Relaxed structures from a DFT study of F on O's site next to a vacancy of O in HfSiO4 (I41/amd)

They can include metastable forms, forms that only their symmetry keeps from distorting, and reference structures, such as a clean host or a free molecule. Many lattices were held, and may come from another functional. Learned potentials proposed many of the starting structures, and made any amorphous part.

A supercell with the defect (1 F, 16 Hf, 62 O and 16 Si atoms, charge +1), relaxed in r2SCAN:
95
Lattice="-6.5812 -6.5812 -5.9708 -6.5812 6.5812 5.9708 -6.5812 6.5812 -5.9708" pbc="T T T"
O -13.165 0.411 -10.869
Si -13.162 1.612 -9.742
O -14.374 1.614 -8.655
O -11.953 1.609 -8.653
Hf -9.874 1.645 -8.211
O -9.897 -2.856 -7.77
O -9.899 -0.433 -7.771
O -16.453 3.734 -7.809
O -9.858 3.727 -7.798
O -13.156 3.713 -7.138
Si -9.902 -1.644 -6.686
Hf -13.159 1.646 -6.735
Si -16.462 4.939 -6.714
Si -9.873 4.938 -6.714
O -11.088 1.652 -6.311
O -8.655 1.651 -6.3
O -11.099 -1.645 -5.565
O -8.659 -1.645 -5.631
O -15.249 4.932 -5.636
O -11.089 4.933 -5.639
O -17.688 4.967 -5.648
O -8.653 4.96 -5.638
Hf -6.561 -1.642 -5.233
Si -9.875 1.646 -5.228
Hf -13.171 4.939 -5.219
Hf -6.586 4.888 -5.167
O -6.578 -3.736 -4.831
O -13.132 0.412 -4.804
O -6.579 0.422 -4.815
O -6.581 2.843 -4.801
O -13.166 2.854 -4.813
O -13.168 7.033 -4.804
O -9.878 0.427 -4.147
O -9.876 2.858 -4.145
O -16.445 7.013 -4.139
O -9.882 7.019 -4.145
Hf -9.765 -1.642 -3.723
Si -13.161 1.639 -3.74
Si -6.581 1.622 -3.727
Hf -16.454 4.942 -3.717
Hf -9.888 4.941 -3.735
Si -13.162 8.251 -3.725
O -7.759 -1.648 -3.322
O -5.346 -1.644 -3.317
O -14.387 4.941 -3.311
O -11.96 4.941 -3.323
O -7.805 4.928 -3.31
O -5.376 4.929 -3.309
O -14.371 1.637 -2.651
O -7.795 1.63 -2.651
O -11.956 1.622 -2.644
O -5.37 1.635 -2.647
O -14.375 8.247 -2.645
O -11.95 8.256 -2.643
Si -6.547 -1.649 -2.232
Hf -9.864 1.65 -2.239
Hf -3.299 1.651 -2.238
Si -6.592 4.928 -2.235
Si -13.169 4.951 -2.241
Hf -9.869 8.226 -2.241
O -9.865 -0.437 -1.838
O -3.275 -0.43 -1.826
O -9.889 3.721 -1.828
O -9.884 6.152 -1.829
O -6.576 -0.437 -1.154
O -13.161 3.728 -1.162
O -6.593 3.718 -1.156
O -6.594 6.141 -1.157
O -13.16 6.16 -1.158
O -13.182 10.403 -1.141
Hf -13.165 1.677 -0.774
Si -9.889 4.937 -0.756
Hf -13.164 8.251 -0.758
Hf -6.578 1.637 -0.739
O -11.091 1.619 -0.338
O -4.503 1.648 -0.331
O -2.07 1.636 -0.337
O -8.658 1.653 -0.331
O -11.086 8.248 -0.332
O -8.653 8.229 -0.338
O -11.086 4.937 0.334
O -8.668 4.934 0.319
Si -9.874 1.643 0.747
Si -3.288 1.649 0.745
Hf -6.634 4.938 0.702
Si -9.869 8.235 0.745
O -6.556 2.896 1.181
O -9.872 2.864 1.819
O -3.285 2.87 1.823
O -9.866 7.017 1.82
O -9.873 9.448 1.83
Hf -9.856 4.94 2.244
O -7.743 4.98 2.646
F -5.36 4.986 2.791
Si -6.728 5.195 3.93

A supercell with the defect (1 F, 16 Hf, 62 O and 16 Si atoms, charge +1), relaxed in HSE06:
95
Lattice="-6.5812 -6.5812 -5.9708 -6.5812 6.5812 5.9708 -6.5812 6.5812 -5.9708" pbc="T T T"
O -13.164 0.415 -10.869
Si -13.162 1.614 -9.741
O -14.371 1.616 -8.653
O -11.955 1.611 -8.651
Hf -9.874 1.645 -8.21
O -9.896 -2.854 -7.773
O -9.899 -0.436 -7.774
O -16.447 3.736 -7.811
O -9.86 3.729 -7.8
O -13.155 3.716 -7.135
Si -9.903 -1.644 -6.686
Hf -13.159 1.647 -6.734
Si -16.46 4.939 -6.714
Si -9.871 4.937 -6.715
O -11.086 1.651 -6.312
O -8.658 1.651 -6.302
O -11.097 -1.646 -5.564
O -8.662 -1.645 -5.628
O -15.251 4.931 -5.633
O -11.085 4.933 -5.638
O -17.686 4.964 -5.648
O -8.655 4.959 -5.636
Hf -6.559 -1.639 -5.234
Si -9.874 1.645 -5.227
Hf -13.17 4.938 -5.219
Hf -6.585 4.887 -5.166
O -6.578 -3.737 -4.833
O -13.136 0.413 -4.807
O -6.579 0.425 -4.816
O -13.166 2.849 -4.813
O -6.582 2.841 -4.802
O -13.168 7.035 -4.807
O -9.875 0.429 -4.145
O -9.877 2.855 -4.144
O -16.446 7.016 -4.138
O -9.882 7.022 -4.143
Hf -9.759 -1.642 -3.724
Si -13.162 1.635 -3.739
Si -6.581 1.622 -3.727
Hf -16.453 4.942 -3.718
Hf -9.889 4.941 -3.736
Si -13.162 8.251 -3.727
O -7.756 -1.647 -3.324
O -5.348 -1.643 -3.319
O -14.384 4.942 -3.313
O -11.962 4.942 -3.325
O -7.802 4.929 -3.314
O -5.379 4.929 -3.312
O -14.369 1.636 -2.648
O -11.96 1.616 -2.641
O -7.792 1.63 -2.648
O -5.372 1.634 -2.645
O -14.372 8.245 -2.643
O -11.954 8.257 -2.642
Si -6.546 -1.649 -2.231
Hf -9.864 1.65 -2.239
Hf -3.3 1.651 -2.238
Si -6.592 4.929 -2.237
Si -13.169 4.952 -2.241
Hf -9.869 8.226 -2.242
O -9.861 -0.439 -1.839
O -3.273 -0.433 -1.828
O -9.889 3.724 -1.831
O -9.884 6.149 -1.832
O -6.575 -0.44 -1.151
O -13.16 3.731 -1.161
O -6.595 3.722 -1.156
O -6.595 6.138 -1.157
O -13.16 6.157 -1.156
O -13.187 10.402 -1.136
Hf -13.165 1.683 -0.772
Si -9.89 4.937 -0.758
Hf -13.164 8.25 -0.759
Hf -6.578 1.636 -0.739
O -11.088 1.623 -0.34
O -4.5 1.649 -0.333
O -2.073 1.639 -0.338
O -8.661 1.655 -0.332
O -11.084 8.248 -0.335
O -8.656 8.228 -0.34
O -11.085 4.936 0.334
O -8.672 4.934 0.319
Si -9.874 1.644 0.747
Si -3.288 1.65 0.745
Hf -6.639 4.937 0.696
Si -9.87 8.235 0.745
O -6.559 2.892 1.176
O -9.872 2.861 1.822
O -3.284 2.868 1.825
O -9.867 7.019 1.822
O -9.873 9.446 1.832
Hf -9.856 4.94 2.244
O -7.742 4.976 2.642
F -5.362 4.987 2.802
Si -6.733 5.189 3.93

A supercell with the defect (1 F, 16 Hf, 62 O and 16 Si atoms, charge +1), relaxed in PBEsol:
95
Lattice="-6.5812 -6.5812 -5.9708 -6.5812 6.5812 5.9708 -6.5812 6.5812 -5.9708" pbc="T T T"
O -13.164 0.409 -10.88
Si -13.162 1.611 -9.743
O -14.376 1.613 -8.646
O -11.95 1.608 -8.644
Hf -9.874 1.645 -8.21
O -9.896 -2.859 -7.78
O -9.9 -0.43 -7.78
O -16.449 3.732 -7.817
O -9.86 3.724 -7.808
O -13.157 3.712 -7.129
Si -9.903 -1.644 -6.685
Hf -13.159 1.645 -6.735
Si -16.461 4.939 -6.712
Si -9.871 4.937 -6.715
O -11.09 1.652 -6.32
O -8.653 1.652 -6.31
O -11.101 -1.646 -5.555
O -8.656 -1.646 -5.622
O -15.246 4.93 -5.624
O -11.09 4.932 -5.63
O -17.691 4.967 -5.638
O -8.648 4.962 -5.63
Hf -6.562 -1.641 -5.232
Si -9.874 1.646 -5.227
Hf -13.17 4.939 -5.22
Hf -6.585 4.889 -5.165
O -6.578 -3.734 -4.84
O -13.133 0.412 -4.817
O -6.579 0.422 -4.826
O -6.581 2.846 -4.81
O -13.167 2.857 -4.821
O -13.169 7.028 -4.814
O -9.877 0.424 -4.138
O -9.877 2.86 -4.136
O -16.444 7.01 -4.13
O -9.882 7.017 -4.135
Hf -9.768 -1.642 -3.72
Si -13.162 1.638 -3.741
Si -6.581 1.622 -3.727
Hf -16.454 4.942 -3.716
Hf -9.888 4.941 -3.735
Si -13.162 8.249 -3.726
O -7.761 -1.645 -3.332
O -5.343 -1.642 -3.327
O -14.389 4.941 -3.319
O -11.957 4.942 -3.332
O -7.808 4.929 -3.318
O -5.373 4.93 -3.316
O -14.374 1.635 -2.642
O -11.955 1.616 -2.636
O -7.797 1.632 -2.641
O -5.368 1.635 -2.638
O -14.377 8.245 -2.636
O -11.948 8.255 -2.634
Si -6.547 -1.648 -2.232
Hf -9.863 1.65 -2.239
Hf -3.3 1.651 -2.239
Si -6.592 4.929 -2.233
Si -13.168 4.952 -2.24
Hf -9.869 8.226 -2.241
O -9.864 -0.434 -1.845
O -3.272 -0.428 -1.835
O -9.89 3.718 -1.837
O -9.884 6.154 -1.838
O -13.159 3.725 -1.153
O -6.576 -0.434 -1.144
O -6.593 3.716 -1.145
O -6.594 6.144 -1.147
O -13.159 6.163 -1.147
O -13.183 10.405 -1.136
Hf -13.165 1.677 -0.775
Si -9.889 4.936 -0.756
Hf -13.164 8.255 -0.76
Hf -6.579 1.638 -0.739
O -11.094 1.618 -0.348
O -4.505 1.649 -0.34
O -2.067 1.635 -0.346
O -8.656 1.656 -0.34
O -8.651 8.228 -0.347
O -11.089 8.251 -0.342
O -11.088 4.936 0.344
O -8.665 4.933 0.328
Si -9.875 1.643 0.747
Si -3.287 1.649 0.745
Hf -6.632 4.938 0.706
Si -9.87 8.236 0.745
O -6.557 2.895 1.17
O -9.873 2.866 1.829
O -3.287 2.872 1.833
O -9.868 7.015 1.829
O -9.873 9.451 1.84
Hf -9.854 4.94 2.243
O -7.746 4.984 2.638
F -5.36 4.99 2.783
Si -6.737 5.213 3.94

A supercell with the defect (1 F, 16 Hf, 62 O and 16 Si atoms, charge +1), relaxed in RPBE:
95
Lattice="-6.5812 -6.5812 -5.9708 -6.5812 6.5812 5.9708 -6.5812 6.5812 -5.9708" pbc="T T T"
O -13.165 0.401 -10.871
Si -13.162 1.61 -9.744
O -14.379 1.61 -8.658
O -11.947 1.605 -8.656
Hf -9.874 1.645 -8.21
O -9.898 -2.863 -7.769
O -9.904 -0.427 -7.768
O -16.453 3.729 -7.807
O -9.856 3.721 -7.798
O -13.157 3.707 -7.138
Si -9.905 -1.645 -6.684
Hf -13.158 1.645 -6.737
Si -16.458 4.94 -6.713
Si -9.873 4.938 -6.715
O -11.093 1.655 -6.311
O -8.649 1.652 -6.3
O -17.694 4.977 -5.653
O -11.105 -1.648 -5.56
O -8.654 -1.648 -5.632
O -15.242 4.926 -5.633
O -11.094 4.93 -5.64
O -8.645 4.969 -5.642
Hf -6.562 -1.648 -5.236
Si -9.874 1.646 -5.228
Hf -13.171 4.939 -5.217
Hf -6.585 4.889 -5.17
O -6.577 -3.736 -4.834
O -13.13 0.41 -4.814
O -6.579 0.415 -4.818
O -6.581 2.847 -4.804
O -13.165 2.861 -4.806
O -13.169 7.027 -4.803
O -9.878 0.421 -4.15
O -9.878 2.864 -4.146
O -16.438 7.007 -4.139
O -9.887 7.013 -4.145
Hf -9.767 -1.642 -3.721
Si -13.161 1.633 -3.743
Si -6.581 1.619 -3.73
Hf -16.454 4.943 -3.716
Hf -9.889 4.942 -3.734
Si -13.162 8.252 -3.725
O -7.763 -1.651 -3.323
O -5.339 -1.646 -3.317
O -14.393 4.94 -3.307
O -11.954 4.941 -3.321
O -7.812 4.927 -3.309
O -5.37 4.928 -3.309
O -14.378 1.62 -2.654
O -7.8 1.632 -2.653
O -11.952 1.597 -2.645
O -5.365 1.634 -2.65
O -14.38 8.25 -2.644
O -11.945 8.259 -2.642
Si -6.546 -1.649 -2.232
Hf -9.862 1.649 -2.24
Hf -3.302 1.651 -2.239
Si -13.168 4.945 -2.237
Si -6.591 4.927 -2.236
Hf -9.869 8.226 -2.241
O -9.849 -0.43 -1.835
O -3.279 -0.423 -1.825
O -9.893 3.714 -1.827
O -9.883 6.158 -1.826
O -6.578 -0.432 -1.154
O -13.159 3.71 -1.167
O -6.591 3.711 -1.156
O -6.593 6.146 -1.16
O -13.16 6.163 -1.157
O -13.182 10.414 -1.148
Hf -13.165 1.649 -0.779
Si -9.89 4.936 -0.755
Hf -13.163 8.257 -0.762
Hf -6.579 1.638 -0.74
O -11.096 1.608 -0.338
O -2.065 1.629 -0.337
O -8.651 1.661 -0.329
O -4.51 1.65 -0.33
O -8.647 8.229 -0.337
O -11.092 8.253 -0.333
O -11.091 4.935 0.334
O -8.662 4.93 0.319
Si -9.875 1.643 0.747
Si -3.288 1.649 0.745
Hf -6.633 4.94 0.706
Si -9.87 8.236 0.744
O -6.554 2.905 1.186
O -9.875 2.87 1.819
O -3.288 2.876 1.823
O -9.871 7.011 1.817
O -9.873 9.455 1.829
Hf -9.853 4.941 2.244
O -7.748 5.004 2.654
F -5.354 5.021 2.815
Si -6.74 5.236 3.952
